Relaxed structures: P-3m1 MgBr2(0001) on R-3m Ge4As2Te7(0001)

9 cells of MgBr2(0001) on 7 of Ge4As2Te7(0001), with [1-210] along [41-50]; the film is strained by −4.5% and −4.5% in the plane and +3.3% along its normal. The learned potential PET-MAD placed the film on the substrate, for up to three pairs of terminations. DFT then relaxed up to 6 Å on each side of the interface, with the rest of the substrate held and the rest of the film rigid, and the same atoms of each slab alone.

The interface (14 As, 54 Br, 28 Ge, 27 Mg and 49 Te atoms), relaxed in r2SCAN+rVV10:
172
Lattice="-2.0711 10.762 0 -8.2846 -7.1746 0 0 0 53.76" pbc="T T F"
Te -8.283 -7.174 6.793
Te -6.212 -3.586 6.793
Te -8.283 0.001 6.793
Te -4.141 0.001 6.793
Te -6.212 3.588 6.793
Te -2.07 3.588 6.793
Te -4.141 7.176 6.793
As -8.284 -4.783 8.33
As -6.213 -1.195 8.33
As -2.07 -1.195 8.33
As -8.284 2.392 8.33
As -4.141 2.392 8.33
As -6.213 5.979 8.33
As -2.07 5.979 8.33
Te -8.28 -2.39 10.166
Te -4.138 -2.39 10.166
Te -6.209 1.198 10.166
Te -2.067 1.198 10.166
Te -8.28 4.785 10.166
Te -4.138 4.785 10.166
Te -2.067 8.372 10.166
Ge -6.213 -3.587 11.83
Ge -8.285 0 11.83
Ge -4.142 0 11.83
Ge 0 0 11.83
Ge -6.213 3.587 11.83
Ge -2.071 3.587 11.83
Ge -4.142 7.175 11.83
Te -8.285 -4.783 13.626
Te -6.213 -1.196 13.626
Te -2.071 -1.196 13.626
Te -8.285 2.392 13.626
Te -4.142 2.392 13.626
Te -6.213 5.979 13.626
Te -2.071 5.979 13.626
Ge -8.285 -2.392 15.339
Ge -4.142 -2.392 15.339
Ge -6.213 1.196 15.339
Ge -2.071 1.196 15.339
Ge -8.285 4.783 15.339
Ge -4.142 4.783 15.339
Ge -2.071 8.37 15.339
Te -6.213 -3.587 17.099
Te -8.285 0 17.099
Te -4.142 0 17.099
Te 0 0 17.099
Te -6.213 3.587 17.099
Te -2.071 3.587 17.099
Te -4.142 7.175 17.099
Ge -8.285 -4.783 18.86
Ge -6.213 -1.196 18.86
Ge -2.071 -1.196 18.86
Ge -8.285 2.392 18.86
Ge -4.142 2.392 18.86
Ge -6.213 5.979 18.86
Ge -2.071 5.979 18.86
Te -8.285 -2.392 20.573
Te -4.142 -2.392 20.573
Te -6.213 1.196 20.573
Te -2.071 1.196 20.573
Te -8.285 4.783 20.573
Te -4.142 4.783 20.573
Te -2.071 8.37 20.573
Ge -6.213 -3.587 22.368
Ge -8.285 0 22.368
Ge -4.142 0 22.368
Ge 0 0 22.368
Ge -6.213 3.587 22.368
Ge -2.071 3.587 22.368
Ge -4.142 7.175 22.368
Te -2.075 -1.195 24.038
Te -6.216 5.98 24.036
Te -2.075 5.981 24.035
Te -8.288 -4.782 24.056
Te -6.22 -1.193 24.057
Te -8.284 2.396 24.055
Te -4.144 2.388 24.054
As -8.28 -2.393 25.885
As -4.14 -2.388 25.897
As -6.214 1.191 25.902
As -2.074 1.193 25.883
As -8.282 4.774 25.883
As -4.147 4.778 25.898
As -2.065 8.362 25.896
Te -6.216 -3.558 27.394
Te -8.293 0.013 27.414
Te -4.141 -0.013 27.412
Te -10.334 3.582 27.393
Te -6.198 3.602 27.414
Te -2.091 3.581 27.396
Te -4.139 7.178 27.42
Br -3.374 -2.035 31.021
Br -6.808 -0.855 31.025
Br -4.055 1.564 31.031
Br -7.528 2.736 31.032
Br -4.746 5.128 31.018
Br -1.986 7.53 31.02
Br -6.136 -4.455 31.069
Br -0.621 0.367 31.078
Br -1.272 3.94 31.069
Mg -8.2 -4.831 32.649
Mg -5.436 -2.445 32.596
Mg -8.883 -1.235 32.597
Mg -2.689 -0.044 32.605
Mg -6.13 1.148 32.579
Mg -9.589 2.343 32.603
Mg -3.363 3.546 32.598
Mg -6.816 4.724 32.599
Mg -4.06 7.128 32.572
Br -2.679 5.542 34.149
Br -6.12 6.726 34.15
Br -7.502 -2.826 34.175
Br -4.755 -0.445 34.152
Br -8.197 0.75 34.152
Br -2 1.949 34.179
Br -5.438 3.136 34.151
Br -8.884 4.325 34.178
Br -3.377 9.113 34.154
Br -6.13 -4.434 37.466
Br -3.368 -2.043 37.466
Br -6.82 -0.847 37.466
Br -0.607 0.349 37.466
Br -4.058 1.544 37.466
Br -7.51 2.74 37.466
Br -1.297 3.936 37.466
Br -4.749 5.132 37.466
Br -1.987 7.523 37.466
Mg -8.201 -4.833 39.023
Mg -5.439 -2.442 39.023
Mg -8.891 -1.246 39.023
Mg -2.677 -0.05 39.023
Mg -6.129 1.146 39.023
Mg -9.581 2.341 39.023
Mg -3.368 3.537 39.023
Mg -6.82 4.733 39.023
Mg -4.058 7.125 39.023
Br -7.509 -2.84 40.579
Br -4.748 -0.449 40.579
Br -8.2 0.747 40.579
Br -1.986 1.943 40.579
Br -5.438 3.139 40.579
Br -8.89 4.334 40.579
Br -2.677 5.53 40.579
Br -6.129 6.726 40.579
Br -3.367 9.117 40.579
Br -6.126 -4.436 43.892
Br -3.365 -2.044 43.892
Br -6.817 -0.848 43.892
Br -0.603 0.347 43.892
Br -4.055 1.543 43.892
Br -7.507 2.739 43.892
Br -1.294 3.935 43.892
Br -4.746 5.131 43.892
Br -1.984 7.522 43.892
Mg -8.198 -4.837 45.45
Mg -5.437 -2.445 45.45
Mg -8.889 -1.25 45.45
Mg -2.675 -0.054 45.45
Mg -6.127 1.142 45.45
Mg -9.579 2.338 45.45
Mg -3.366 3.534 45.45
Mg -6.817 4.729 45.45
Mg -4.056 7.121 45.45
Br -7.506 -2.842 47.014
Br -4.745 -0.45 47.014
Br -8.197 0.746 47.014
Br -1.983 1.942 47.014
Br -5.435 3.137 47.014
Br -8.887 4.333 47.014
Br -2.674 5.529 47.014
Br -6.125 6.725 47.014
Br -3.364 9.116 47.014

The strained slab of P-3m1 MgBr2(0001) alone (54 Br and 27 Mg atoms), relaxed in r2SCAN+rVV10:
81
Lattice="-2.0711 10.762 0 -8.2846 -7.1746 0 0 0 30.24" pbc="T T F"
Br -6.125 -4.436 7.138
Br -3.364 -2.045 7.137
Br -6.817 -0.85 7.137
Br -0.603 0.347 7.139
Br -4.053 1.543 7.137
Br -7.507 2.74 7.137
Br -1.294 3.935 7.137
Br -4.745 5.13 7.137
Br -1.984 7.521 7.137
Mg -8.199 -4.832 8.7
Mg -5.437 -2.441 8.701
Mg -8.889 -1.245 8.7
Mg -2.676 -0.049 8.701
Mg -6.128 1.147 8.698
Mg -9.58 2.343 8.702
Mg -3.366 3.539 8.703
Mg -6.818 4.735 8.702
Mg -4.056 7.126 8.7
Br -7.506 -2.841 10.257
Br -4.745 -0.449 10.256
Br -8.196 0.746 10.256
Br -1.982 1.943 10.257
Br -5.436 3.138 10.255
Br -8.888 4.335 10.256
Br -2.673 5.53 10.257
Br -6.125 6.726 10.257
Br -3.364 9.117 10.257
Br -6.126 -4.436 13.555
Br -3.365 -2.044 13.555
Br -6.817 -0.849 13.555
Br -0.603 0.347 13.555
Br -4.055 1.543 13.555
Br -7.507 2.739 13.555
Br -1.294 3.934 13.555
Br -4.746 5.13 13.555
Br -1.984 7.522 13.555
Mg -8.197 -4.835 15.112
Mg -5.436 -2.443 15.112
Mg -8.888 -1.247 15.112
Mg -2.674 -0.052 15.112
Mg -6.126 1.144 15.112
Mg -9.578 2.34 15.112
Mg -3.365 3.536 15.112
Mg -6.817 4.731 15.112
Mg -4.055 7.123 15.112
Br -7.506 -2.842 16.668
Br -4.745 -0.45 16.668
Br -8.197 0.746 16.668
Br -1.983 1.941 16.668
Br -5.435 3.137 16.668
Br -8.887 4.333 16.668
Br -2.673 5.529 16.668
Br -6.125 6.724 16.668
Br -3.364 9.116 16.668
Br -6.123 -4.437 19.982
Br -3.362 -2.046 19.982
Br -6.813 -0.85 19.982
Br -0.6 0.346 19.982
Br -4.052 1.542 19.982
Br -7.504 2.738 19.982
Br -1.29 3.933 19.982
Br -4.742 5.129 19.982
Br -1.981 7.521 19.982
Mg -8.195 -4.838 21.539
Mg -5.434 -2.447 21.539
Mg -8.886 -1.251 21.539
Mg -2.672 -0.055 21.539
Mg -6.124 1.141 21.539
Mg -9.576 2.337 21.539
Mg -3.362 3.532 21.539
Mg -6.814 4.728 21.539
Mg -4.053 7.12 21.539
Br -7.503 -2.843 23.104
Br -4.742 -0.451 23.104
Br -8.194 0.744 23.104
Br -1.98 1.94 23.104
Br -5.432 3.136 23.104
Br -8.884 4.332 23.104
Br -2.67 5.527 23.104
Br -6.122 6.723 23.104
Br -3.361 9.115 23.104
